Relaxed surfaces of K2ReF8 (Pnma)

Miller indices refer to the conventional cell with roughly a = 8.7 Å, b = 6.0 Å, c = 12.6 Å. A slab's termination, or an adsorbate's site, needn't be the most stable one. Unless it was free, the lattice is the bulk crystal's, which may come from another functional.

A (212) slab (128 F, 32 K and 16 Re atoms, net moment 16 μB), relaxed in r2SCAN with the first 108 atoms held:
176
Lattice="14.5267 0 0 -5.1175 14.2444 0 0 0 31.5361" pbc="T T F"
F 4.888 0.705 12.263
F 13.736 1.099 12.421
K 11.057 4.24 12.536
F 5.471 5.626 12.54
F 0.336 8.186 12.485
Re 2.069 8.991 12.508
F 8.222 12.08 12.507
F 2.975 10.72 12.605
F 10.238 10.777 12.636
F 9.921 1.634 12.689
F -0.829 3.467 12.84
F -0.512 12.611 12.787
F 6.435 3.524 12.871
F 3.938 8.619 12.936
K -1.648 10.004 12.94
F 1.187 2.164 12.969
Re 7.34 5.253 12.968
F 9.073 6.059 12.991
F -4.327 13.145 13.055
F 4.521 13.54 13.213
K 5.615 10.868 13.422
K 0.306 5.778 13.617
F 7.08 7.088 13.587
F 11.632 0.343 13.776
F -1.768 7.43 13.84
F 1.078 10.039 13.827
F 8.03 0.954 13.908
F 8.341 10.096 13.858
F 8.451 4.098 14.048
Re 9.332 11.768 14.057
F 2.047 7.939 14.154
K 1.84 12.596 14.162
K -2.253 14.203 14.344
Re 9.899 0.786 14.449
F 2.658 4.615 14.352
F 10.781 8.456 14.458
F 10.89 2.459 14.648
F -3.325 11.6 14.599
F 3.627 2.515 14.679
F 6.473 5.124 14.666
F 7.6 12.211 14.73
F 12.152 5.466 14.919
K 4.399 6.776 14.889
K 13.616 1.686 15.084
F 9.593 13.259 15.293
F 10.158 6.496 15.515
Re 11.891 7.301 15.538
F 3.517 10.39 15.537
F 3.914 13.654 15.451
K 6.353 2.55 15.566
F 0.766 3.936 15.57
F -1.73 9.03 15.635
F 5.533 9.087 15.667
F 0.099 14.188 15.72
F 9.31 10.92 15.817
F 1.73 1.834 15.901
F 8.993 1.777 15.87
F 11.009 0.474 15.999
Re 2.636 3.563 15.999
F 4.368 4.368 16.021
F -0.766 6.929 15.966
K 8.174 8.314 15.971
F 5.495 11.455 16.085
F -0.184 11.849 16.243
K 0.911 9.178 16.452
K 10.128 4.088 16.647
F 2.375 5.398 16.617
F 1.81 12.898 16.806
F 8.054 5.74 16.87
F 10.9 8.349 16.857
F 3.636 8.405 16.888
F -1.792 13.509 16.938
F 3.746 2.408 17.078
Re 4.628 10.078 17.087
F 11.869 6.249 17.184
K -2.865 10.905 17.192
F 12.48 2.925 17.382
K 7.569 12.513 17.374
F 6.076 6.766 17.488
Re 0.077 13.34 17.479
F 6.497 9.91 17.629
F 6.186 0.769 17.678
F 13.449 0.825 17.709
F 1.768 3.434 17.696
F 2.895 10.521 17.76
F 7.447 3.776 17.949
K -0.306 5.086 17.919
K 3.794 14.241 18.114
F 4.888 11.569 18.323
F 5.454 4.805 18.545
F -0.791 11.963 18.481
K 1.648 0.86 18.596
F 10.588 2.245 18.6
Re 7.186 5.611 18.568
F -1.187 8.7 18.567
F 8.092 7.34 18.665
F 0.829 7.397 18.697
F 9.921 12.498 18.75
F 4.606 9.23 18.847
F 4.289 0.087 18.9
F 11.552 0.144 18.931
Re 12.458 1.873 19.029
F 9.056 5.238 18.996
K 3.47 6.624 19.001
F 1.187 13.028 19.029
F -0.336 2.678 19.051
F 0.791 9.765 19.115
F 9.638 10.159 19.273
F 7.635 10.822 7.858
F 5.65 11.919 8.423
F 7.018 8.907 9.05
F 4.976 9.94 9.389
Re 6.732 10.764 9.494
F -1.599 13.734 9.493
F 7.637 12.485 9.626
F -0.032 3.354 9.719
F 0.405 12.424 9.664
K 2.935 11.572 9.937
F 5.51 0.59 10.015
F 8.572 10.421 10.064
F -0.263 0.996 10.185
K -4.24 12.779 10.328
K 5.086 7.617 10.604
F 1.764 2.058 10.678
F 2.92 9.098 10.784
F 5.66 11.835 10.792
F -1.525 11.788 10.862
F 12.643 2.646 10.95
Re -0.5 13.436 11.007
K 11.798 0.043 11.142
F 6.599 9.749 11.218
F 7.35 6.298 11.332
Re 0.044 2.493 11.382
F 0.971 10.145 11.446
K 7.444 1.579 11.461
F 1.049 4.155 11.63
F 1.405 13.299 11.58
F 8.316 4.196 11.658
F -2.224 13.93 11.707
K 8.841 8.548 11.809
F 2.346 7.171 11.924
K 3.564 3.22 12.132
K 10.962 7.644 19.404
F 12.181 3.693 19.612
K 5.686 2.316 19.727
F -2.893 11.179 19.829
F -1.049 6.709 19.906
F 6.211 6.668 19.879
F 8.004 11.81 19.956
F 13.555 0.719 20.09
K 7.083 9.285 20.076
F 7.177 4.566 20.204
Re -0.044 8.372 20.154
F 7.928 1.115 20.318
K 2.729 10.821 20.394
Re 9.909 11.673 20.529
F 1.884 8.218 20.586
F -3.592 13.32 20.674
F 3.749 13.274 20.744
F 11.606 1.766 20.752
K 9.44 3.247 20.932
F -1.764 8.806 20.858
K -0.878 12.329 21.209
F 0.263 9.868 21.351
F 5.955 0.443 21.473
F 9.016 10.274 21.521
K 6.475 13.536 21.599
F 0.032 7.51 21.817
F 1.772 12.624 21.91
F 9.004 12.684 21.872
Re 7.794 0.1 22.042
F -3.519 11.375 22.043
F 9.551 0.925 22.147
F 7.509 1.957 22.486
F 3.759 13.19 23.113
F 6.892 0.042 23.678

A (210) slab (96 F, 24 K and 12 Re atoms, net moment 12 μB), relaxed in r2SCAN:
132
Lattice="12.44 0 0 0 14.5267 0 0 0 27.6453" pbc="T T F"
F 4.677 2.787 7.862
F 1.543 10.05 7.862
F 3.018 1.663 9.068
F 3.202 8.926 9.068
F 5.311 0.916 9.237
F 0.909 8.179 9.237
F 11.57 4.253 9.355
F 4.725 4.554 9.377
F 7.09 11.516 9.355
F 1.495 11.818 9.377
F 6.505 2.912 9.451
F 10.389 6.262 9.467
F 12.154 10.175 9.451
F 8.271 13.525 9.467
Re 4.595 2.622 9.725
Re 1.625 9.885 9.725
K 2.614 6.249 9.94
K 3.606 13.512 9.94
K 0.759 2.334 10.167
F 9.312 4.261 10.245
K 5.461 9.597 10.167
F 9.348 11.524 10.245
F 3.024 3.495 10.549
F 3.196 10.758 10.549
K 8.499 1.674 10.72
K 6.953 5.275 10.748
K 10.161 8.937 10.72
K 11.707 12.539 10.748
Re 10.902 5.139 10.915
Re 7.758 12.402 10.915
F 4.104 1.395 11.18
F 0.376 4.831 11.236
F 2.116 8.659 11.18
F 5.844 12.095 11.236
F 11.702 6.851 11.278
F 4.889 7.202 11.28
F 6.958 14.114 11.278
F 1.331 14.465 11.28
F 5.301 3.358 11.371
F 0.919 10.621 11.371
F 11.005 3.256 11.478
F 7.655 10.519 11.478
F 9.384 6.188 11.609
F 9.276 13.452 11.609
F 3.197 6.238 12.587
F 3.023 13.501 12.587
F 1.347 1.828 12.684
F 4.873 9.092 12.684
F 12.004 0.213 12.882
F 6.967 1.729 12.866
F 8.173 3.706 12.896
F 11.062 5.162 12.866
F 5.453 5.488 12.874
F 6.656 7.476 12.882
F 11.693 8.993 12.866
F 10.487 10.97 12.896
F 7.598 12.425 12.866
F 0.767 12.752 12.874
Re 4.753 7.222 13.239
Re 1.467 14.485 13.239
K 3.55 3.492 13.334
K 2.67 10.756 13.334
K 0.794 6.952 13.496
K 5.426 14.215 13.496
F 9.238 1.7 13.65
F 9.422 8.963 13.65
F 3.018 0.859 13.995
F 3.202 8.122 13.995
K 11.646 2.87 14.149
K 7.014 10.134 14.149
K 8.89 6.33 14.311
K 9.77 13.593 14.311
Re 7.687 2.601 14.406
Re 10.973 9.864 14.406
F 4.267 6.116 14.749
F 1.953 13.379 14.749
F 0.747 0.829 14.78
F 5.784 2.346 14.764
F 6.987 4.334 14.771
F 1.378 4.66 14.78
F 5.473 8.093 14.78
F 0.436 9.61 14.764
F 11.673 11.597 14.771
F 4.842 11.924 14.78
F 7.567 0.731 14.961
F 11.093 7.994 14.961
F 9.243 3.584 15.058
F 9.417 10.848 15.058
F 3.056 3.634 16.036
F 3.164 10.897 16.036
F 1.435 6.566 16.167
F 4.785 13.83 16.167
F 7.139 6.464 16.274
F 11.521 13.727 16.274
F 7.551 2.62 16.365
F 0.738 2.971 16.367
F 12.064 4.991 16.41
F 11.109 9.883 16.365
F 5.482 10.235 16.367
F 6.596 12.254 16.41
F 10.324 1.163 16.465
F 8.336 8.427 16.465
Re 1.538 4.683 16.73
Re 4.682 11.946 16.73
K 2.279 0.885 16.926
K 5.487 4.547 16.897
K 3.941 8.148 16.926
K 0.733 11.81 16.897
F 9.416 6.327 17.096
F 9.244 13.591 17.096
F 3.128 5.561 17.4
F 3.092 12.825 17.4
K 6.979 0.225 17.478
K 11.681 7.488 17.478
K 9.826 3.573 17.706
K 8.834 10.836 17.706
Re 7.845 7.201 17.92
Re 10.815 14.464 17.92
F 2.051 3.56 18.179
F 5.935 6.911 18.194
F 4.169 10.824 18.179
F 0.285 14.174 18.194
F 7.715 5.268 18.268
F 0.87 5.57 18.291
F 10.945 12.531 18.268
F 5.35 12.833 18.291
F 11.531 1.643 18.408
F 7.129 8.906 18.408
F 9.238 0.896 18.577
F 9.422 8.159 18.577
F 7.763 7.035 19.783
F 10.897 14.298 19.783

A (112) slab (96 F, 24 K and 12 Re atoms, net moment 12 μB), relaxed in r2SCAN with the first 52 atoms held:
132
Lattice="10.4169 0 0 -3.8562 15.7605 0 0 0 29.0532" pbc="T T F"
F 5.725 13.443 12.334
F 7.684 5.55 12.35
F 0.788 7.53 12.441
F -2.84 14.816 12.519
F 9.401 0.945 12.715
F 5.772 8.23 12.793
F 0.836 2.317 12.9
F -1.123 10.21 12.884
F 6.553 11.376 13.24
F 2.372 9.153 13.266
K 3.175 0.351 13.381
Re 0.425 9.185 13.416
F 9.102 3.186 13.533
Re -3.143 13.18 13.459
F -1.196 13.333 13.452
F 5.832 6.068 13.635
F 1.027 11.038 13.57
F -1.085 8.051 13.71
K 3.73 11.622 13.677
F 3.576 2.95 13.943
F 5.795 0.651 14.066
K 6.399 3.434 14.073
F 2.204 14.019 14.231
F 2.227 4.831 14.252
K -0.393 5.568 14.374
F 4.077 15.376 14.423
F 5.764 13.174 14.63
K 3.674 7.221 14.679
F 1.054 7.959 14.801
F -2.78 14.532 14.822
K 7.299 9.356 14.98
F -2.514 12.139 14.988
F -0.296 9.84 15.11
F 4.365 4.739 15.343
K 9.967 1.168 15.376
F 7.865 6.722 15.418
F 2.254 1.752 15.483
F 4.595 9.603 15.52
Re 2.855 3.605 15.637
F 0.62 15.217 15.601
Re 2.568 15.37 15.594
K 0.105 12.438 15.673
F 7.145 1.413 15.813
F 0.908 3.637 15.787
F 4.404 2.58 16.169
F 2.445 10.473 16.153
F 7.925 4.56 16.26
F 4.297 11.845 16.338
F 2.264 13.734 16.534
F 2.492 5.259 16.612
F 6.013 7.239 16.703
F 4.116 15.107 16.719
F 4.092 12.62 7.86
F 3.835 0.314 7.999
F 4.171 10.493 8.767
F 2.194 13.14 9.088
F 3.978 2.242 9.215
F 5.931 0.429 9.454
F -0.577 14.455 9.476
Re 3.716 12.135 9.626
F 5.673 12.148 9.639
K 6.483 3.241 9.69
Re 4.074 0.421 9.824
F 2.187 10.982 9.834
F 4.292 13.984 9.844
F 1.736 6.217 9.999
K 6.826 14.621 9.985
F 6.82 5.878 10.132
F 8.991 3.648 10.307
F 9.324 1.237 10.426
K -0.672 6.29 10.393
F 5.485 7.772 10.44
K 2.837 8.387 10.439
F 2.372 0.641 10.59
F 0.741 2.67 10.578
K 6.751 10.134 10.936
F 4.265 10.929 11.086
K 0.264 12.337 11.219
F 4.648 1.534 11.297
F 2.924 12.784 11.325
F 0.765 15.008 11.263
K 2.652 4.391 11.433
F 7.648 7.714 11.462
F 0.7 9.681 11.574
F 5.506 4.708 11.67
F -2.538 12.568 11.698
F 7.727 2.388 11.821
Re 9.694 2.589 11.776
Re 6.128 6.566 11.811
K 3.398 15.403 11.858
F -0.018 4.392 12.034
F 4.192 6.602 11.987
F 3.298 8.398 17.019
F -0.912 6.188 17.066
Re 7.569 6.224 17.243
F 5.97 10.401 17.232
K 6.444 13.147 17.196
Re 4.003 10.201 17.277
F 5.818 0.222 17.355
F 8.192 8.082 17.384
F 2.58 3.108 17.479
F 6.049 5.076 17.591
K 0.629 8.399 17.62
F 0.356 0.005 17.728
K 3.016 0.452 17.834
F -1.367 11.255 17.756
F -1.341 13.542 17.79
F 9.432 1.861 17.967
K 6.947 2.656 18.118
F 2.539 10.12 18.475
F 0.909 12.149 18.463
K 0.443 4.403 18.614
F 8.212 5.017 18.613
F 4.373 11.553 18.627
K 3.952 6.5 18.66
F 4.707 9.141 18.746
F 6.877 6.911 18.921
F 1.544 6.573 19.054
K 3.015 13.929 19.068
F 1.093 1.808 19.219
Re -0.794 12.369 19.229
F 5.549 14.567 19.209
F 8.025 0.642 19.414
Re 9.982 0.655 19.427
K 7.214 9.549 19.363
F -2.65 12.361 19.6
F 0.002 14.096 19.577
F -0.697 10.548 19.838
F -2.769 15.41 19.965
F 9.527 2.296 20.286
F -0.555 12.475 21.054
F 9.605 0.17 21.193

A (111) slab (96 F, 24 K and 12 Re atoms, net moment 12 μB), relaxed in r2SCAN:
132
Lattice="10.4169 0 0 3.2804 13.3478 0 0 0 29.2685" pbc="T T F"
F 7.69 0.281 7.956
F 8.764 8.63 7.957
F 7.416 2.714 8.078
K 10.351 11.127 8.077
F 10.052 6.676 8.181
F 5.571 1.292 8.326
K 9.759 3.952 8.64
K 2.496 7.308 8.647
F 3.871 10.638 8.62
F 10.914 8.803 8.931
F 1.854 4.741 9.125
Re 7.127 1.375 9.426
F 9.067 1.515 9.366
F 4.021 3.819 9.549
Re 9.348 7.818 9.585
F 7.426 7.89 9.717
F 12.448 11.545 9.72
F 2.161 2.427 9.804
F 9.638 12.923 9.784
F 8.741 5.986 9.982
F 4.053 8.88 10.141
F 9.082 9.69 10.093
F 4.174 12.583 10.08
K 3.553 0.033 10.208
F 7.545 3.056 10.377
K 6.102 5.361 10.358
F 10.906 7.009 10.417
F 5.563 10.755 10.362
Re 3.635 10.769 10.495
F 5.642 1.745 10.587
F 3.338 5.855 10.577
Re 2.587 4.038 10.785
F 11.047 3.892 10.934
F 12.558 9.727 11.13
F 7.776 0.782 11.178
F 9.026 7.833 11.478
K 10.44 1.207 11.677
F 4.188 4.02 11.872
F 13.307 11.894 11.929
K 10.547 11.409 11.967
F 2.326 2.671 12.097
K 6.891 9.283 12.153
F 4.285 10.055 12.21
F 2.056 5.054 12.369
F 7.824 11.813 12.419
K 2.936 7.635 12.549
F 5.519 6.828 12.566
F 4.272 0.845 12.651
F 6.912 4.969 12.841
K 9.725 5.535 12.797
F 5.688 12.835 12.833
K 6.458 2.307 13.035
F 11.087 8.934 13.124
F 9.083 2.869 13.559
F 7.652 7.126 13.622
F 9.198 12.979 13.902
Re 7.251 12.847 13.975
F 0.805 1.943 14.142
F 9.238 9.793 14.208
F 6.52 11.057 14.227
F 9.335 0.599 14.324
Re 6.176 6.097 14.259
F 4.224 6.125 14.397
F 11.22 7.143 14.59
F 11.375 10.829 14.598
K 3.693 11.488 14.567
K 2.868 3.614 14.701
F 5.603 4.272 14.67
F 5.758 7.958 14.679
F 4.362 1.155 14.944
F 2.336 8.976 14.872
F 10.457 4.044 15.041
Re 10.802 9.005 15.009
F 7.74 5.309 15.061
F 5.755 13.158 15.127
Re 9.727 2.255 15.293
F 7.78 2.122 15.366
F 9.326 7.976 15.647
F 7.894 12.232 15.71
F 5.891 6.167 16.145
K 10.519 12.795 16.233
F 0.873 2.267 16.435
F 10.066 10.132 16.428
K 7.253 9.567 16.472
F 9.425 0.909 16.618
K 3.625 7.467 16.719
F 11.459 8.274 16.703
F 9.154 3.289 16.849
F 4.505 10.047 16.9
F 2.276 5.046 17.059
K 10.086 5.819 17.116
F 4.234 12.43 17.172
F 3.671 3.208 17.34
K 6.431 3.692 17.301
F 12.789 11.082 17.397
K 3.257 0.547 17.591
F 7.951 7.269 17.79
F 5.921 0.972 18.09
F 4.42 5.374 18.139
F 5.931 11.21 18.335
Re 3.973 11.064 18.483
F 8.056 0.009 18.682
F 3.223 9.247 18.691
Re 2.926 4.333 18.773
F 11.414 4.346 18.907
F 6.071 8.092 18.851
K 10.875 9.741 18.91
F 9.433 12.045 18.891
K 10.145 1.721 19.061
F 2.508 6.222 19.128
F 2.387 2.519 19.188
F 7.895 5.412 19.176
F 8.237 9.116 19.286
F 7.34 2.179 19.484
F 4.53 3.557 19.549
F 4.4 12.675 19.464
F 9.552 7.211 19.551
Re 7.629 7.283 19.684
F 12.957 11.282 19.719
Re 6.57 0.379 19.842
F 4.63 0.239 19.903
F 4.706 10.36 20.144
F 6.064 6.299 20.337
F 2.69 4.464 20.649
K 4.064 7.793 20.622
K 7.219 11.15 20.629
F 8.126 0.462 20.943
F 6.925 8.426 21.088
K 6.626 3.975 21.191
F 9.561 12.388 21.191
F 6.008 1.473 21.312
F 8.213 6.471 21.311

A (102) slab (96 F, 24 K and 12 Re atoms, net moment 12 μB), relaxed in r2SCAN:
132
Lattice="5.8456 0 0 0 21.2629 0 0 0 30.4144" pbc="T T F"
K 1.461 18.817 7.984
F 4.384 19.351 8.312
K 4.384 0.802 8.376
F 1.461 9.139 8.69
F 1.461 0.92 8.762
F 0.268 2.982 8.762
F 2.655 2.982 8.762
F 3.069 7.472 8.838
F 5.7 7.472 8.838
K 4.384 9.856 8.872
F 1.461 5.844 9.181
F 3.213 14.415 9.299
F 5.555 14.415 9.299
F 3.212 17.475 9.283
F 5.556 17.475 9.283
K 4.384 5.162 9.504
F 3.213 12.107 9.531
F 5.555 12.107 9.531
Re 1.461 7.626 9.888
F 0.129 19.757 9.963
F 2.794 19.757 9.963
Re 1.461 2.323 10.139
Re 4.384 18.689 10.217
F 3.04 1.269 10.445
F 5.728 1.269 10.445
Re 4.384 13.398 10.411
F 0.276 8.924 10.743
F 2.647 8.924 10.743
K 1.461 15.722 10.906
F 0.28 3.608 10.996
F 2.643 3.608 10.996
F 0.274 6.639 11.092
F 2.648 6.639 11.092
F 4.384 15.168 11.25
K 1.461 11.265 11.446
F 0.126 13.494 11.501
F 2.797 13.494 11.501
F 4.384 11.797 11.597
F 3.198 17.943 11.551
F 5.571 17.943 11.551
F 4.384 20.001 11.623
F 1.461 1.82 12.022
K 1.461 20.076 12.46
K 4.384 2.002 12.605
K 4.384 8.102 12.776
K 1.461 5.127 13.005
F 1.461 8.063 13.511
F 4.384 5.359 13.62
F 0.289 10.163 13.648
F 2.634 10.163 13.648
K 4.384 16.824 13.732
F 1.461 16.216 13.794
F 3.202 0.164 14.074
F 5.566 0.164 14.074
F 3.07 14.573 14.091
F 5.698 14.573 14.091
K 4.384 12.236 14.346
F 1.461 12.95 14.448
F 3.204 3.435 14.468
F 5.564 3.435 14.468
F 3.207 19.141 14.519
F 5.562 19.141 14.519
Re 1.461 9.341 14.967
F 3.077 8.337 15.146
F 5.692 8.337 15.146
Re 1.461 14.764 15.101
F 0.154 5.648 15.268
F 2.769 5.648 15.268
Re 4.384 20.484 15.313
Re 4.384 4.644 15.448
F 0.281 10.55 15.947
F 2.641 10.55 15.947
F 0.284 16.107 15.896
F 2.639 16.107 15.896
F 4.384 1.035 15.967
K 1.461 1.749 16.069
F 0.28 13.821 16.34
F 2.643 13.821 16.34
F 0.147 20.675 16.324
F 2.776 20.675 16.324
F 4.384 19.032 16.62
K 1.461 18.424 16.682
F 3.211 3.822 16.767
F 5.557 3.822 16.767
F 1.461 8.626 16.795
F 4.384 5.922 16.903
K 4.384 8.858 17.409
K 1.461 5.883 17.638
K 1.461 11.983 17.81
K 4.384 15.172 17.954
F 4.384 12.165 18.392
F 1.461 2.188 18.818
F 1.461 15.247 18.792
F 3.048 0.491 18.913
F 5.72 0.491 18.913
F 0.275 17.305 18.863
F 2.648 17.305 18.863
K 4.384 2.72 18.968
F 1.461 20.079 19.165
F 3.197 7.346 19.322
F 5.571 7.346 19.322
F 3.203 10.377 19.419
F 5.565 10.377 19.419
K 4.384 19.526 19.508
F 3.199 5.061 19.671
F 5.57 5.061 19.671
Re 1.461 0.587 20.004
F 0.117 12.715 19.969
F 2.805 12.715 19.969
Re 1.461 16.559 20.198
Re 4.384 11.661 20.275
Re 4.384 6.359 20.527
F 3.052 15.491 20.452
F 5.717 15.491 20.452
F 0.29 1.878 20.884
F 2.632 1.878 20.884
K 1.461 8.823 20.911
F 0.289 17.773 21.131
F 2.634 17.773 21.131
F 0.29 20.833 21.116
F 2.633 20.833 21.116
F 4.384 8.141 21.234
K 1.461 4.129 21.543
F 0.146 6.513 21.577
F 2.777 6.513 21.577
F 4.384 4.846 21.724
F 3.191 11.003 21.652
F 5.578 11.003 21.652
F 4.384 13.065 21.653
K 1.461 13.183 22.039
F 1.461 15.897 22.102
K 4.384 16.431 22.43

A (203) slab (128 F, 32 K and 16 Re atoms, net moment 16 μB), relaxed in r2SCAN:
176
Lattice="5.8456 0 0 0 35.8897 0 0 0 31.9043" pbc="T T F"
K 4.384 1.663 8.002
F 1.461 1.391 8.439
F 0.271 3.395 8.93
F 2.652 3.395 8.93
F 3.067 7.687 9.814
F 5.701 7.687 9.814
F 1.461 6.027 9.92
F 1.461 9.358 9.919
F 3.051 1.305 10.135
F 5.717 1.305 10.135
Re 1.461 2.405 10.117
K 4.384 5.325 10.169
K 4.384 10.016 10.198
K 1.461 18.855 10.422
F 4.384 19.413 10.815
Re 1.461 7.687 10.881
F 3.213 12.165 11.083
F 5.556 12.165 11.083
F 3.216 14.489 11.15
F 5.553 14.489 11.15
F 0.272 3.456 11.24
F 2.65 3.456 11.24
K 4.384 22.091 11.211
F 3.216 17.45 11.603
F 5.553 17.45 11.603
F 1.461 22.223 11.605
F 1.461 1.496 11.802
F 0.274 6.53 11.923
F 2.649 6.53 11.923
F 0.276 8.841 11.918
F 2.647 8.841 11.918
F 0.269 24.262 11.919
F 2.653 24.262 11.919
Re 4.384 13.326 12.12
K 4.384 1.497 12.527
F 0.132 19.653 12.494
F 2.791 19.653 12.494
Re 4.384 18.563 12.647
F 3.066 28.709 12.876
F 5.702 28.709 12.876
K 1.461 11.064 12.989
K 1.461 15.515 12.972
F 1.461 27.047 12.983
F 1.461 30.379 12.984
F 4.384 11.593 13.099
K 4.384 26.349 13.102
F 0.131 13.282 13.196
F 2.792 13.282 13.196
F 4.384 14.975 13.194
Re 1.461 23.4 13.172
K 4.384 31.029 13.217
F 3.038 22.315 13.322
F 5.73 22.315 13.322
K 1.461 4.645 13.434
K 4.384 7.682 13.826
F 3.201 17.7 13.905
F 5.567 17.7 13.905
Re 1.461 28.714 13.945
F 3.213 35.493 13.949
F 5.555 35.493 13.949
F 4.384 4.809 14.039
F 3.211 33.165 14.045
F 5.557 33.165 14.045
F 4.384 19.751 14.174
F 0.276 24.535 14.22
F 2.647 24.535 14.22
F 1.461 7.574 14.532
F 3.207 2.777 14.578
F 5.561 2.777 14.578
F 0.284 9.616 14.993
F 2.639 9.616 14.993
K 1.461 19.632 14.991
F 1.461 22.617 14.973
F 0.269 27.553 14.985
F 2.653 27.553 14.985
F 0.278 29.863 14.985
F 2.645 29.863 14.985
Re 4.384 34.385 15.017
K 4.384 22.688 15.551
Re 4.384 3.822 15.736
F 0.149 4.855 15.712
F 2.774 4.855 15.712
F 3.061 13.906 15.843
F 5.708 13.906 15.843
F 1.461 15.601 15.805
K 1.461 0.853 15.893
F 1.461 12.236 15.946
K 4.384 16.128 15.876
F 4.384 0.192 15.958
K 4.384 11.575 16.011
K 1.461 32.19 16.028
F 4.384 32.717 16.099
F 0.138 34.412 16.061
F 2.785 34.412 16.061
F 3.072 7.573 16.193
F 5.697 7.573 16.193
Re 1.461 8.606 16.168
K 1.461 25.629 16.353
F 3.207 2.812 16.911
F 5.561 2.812 16.911
Re 1.461 13.933 16.888
F 3.201 18.455 16.92
F 5.568 18.455 16.92
F 3.192 20.765 16.919
F 5.576 20.765 16.919
F 4.384 25.701 16.931
K 4.384 28.685 16.913
F 0.284 9.651 17.326
F 2.638 9.651 17.326
F 4.384 4.854 17.372
F 3.199 23.783 17.684
F 5.57 23.783 17.684
F 1.461 28.567 17.73
F 1.461 7.619 17.865
F 0.289 15.152 17.86
F 2.634 15.152 17.86
F 0.291 12.825 17.955
F 2.632 12.825 17.955
Re 4.384 19.604 17.96
F 0.279 30.617 17.999
F 2.644 30.617 17.999
K 1.461 4.746 18.078
K 4.384 7.783 18.47
F 0.115 26.003 18.582
F 2.807 26.003 18.582
K 1.461 17.289 18.688
Re 4.384 24.918 18.732
F 1.461 33.343 18.71
F 3.054 35.036 18.708
F 5.715 35.036 18.708
F 1.461 0.835 18.806
K 1.461 21.969 18.803
K 4.384 1.364 18.916
F 4.384 17.939 18.921
F 4.384 21.27 18.921
K 4.384 32.803 18.932
F 0.143 19.609 19.029
F 2.78 19.609 19.029
Re 1.461 29.754 19.257
K 1.461 10.931 19.378
F 3.054 28.664 19.41
F 5.714 28.664 19.41
Re 1.461 34.991 19.784
F 3.199 3.588 19.986
F 5.569 3.588 19.986
F 3.196 5.898 19.982
F 5.572 5.898 19.982
F 3.192 24.056 19.986
F 5.576 24.056 19.986
F 4.384 10.932 20.102
F 4.384 26.095 20.299
F 0.293 30.868 20.302
F 2.63 30.868 20.302
F 3.195 8.972 20.664
F 5.573 8.972 20.664
K 1.461 26.227 20.693
F 0.29 0.263 20.822
F 2.633 0.263 20.822
F 0.293 33.829 20.755
F 2.63 33.829 20.755
Re 4.384 4.741 21.024
F 1.461 28.904 21.089
K 4.384 29.462 21.482
K 1.461 2.412 21.706
K 1.461 7.103 21.735
Re 4.384 10.023 21.788
F 0.128 11.123 21.769
F 2.795 11.123 21.769
F 4.384 3.07 21.985
F 4.384 6.402 21.985
F 0.144 4.741 22.09
F 2.778 4.741 22.09
F 3.194 9.033 22.974
F 5.575 9.033 22.974
F 4.384 11.037 23.466
K 1.461 10.766 23.902
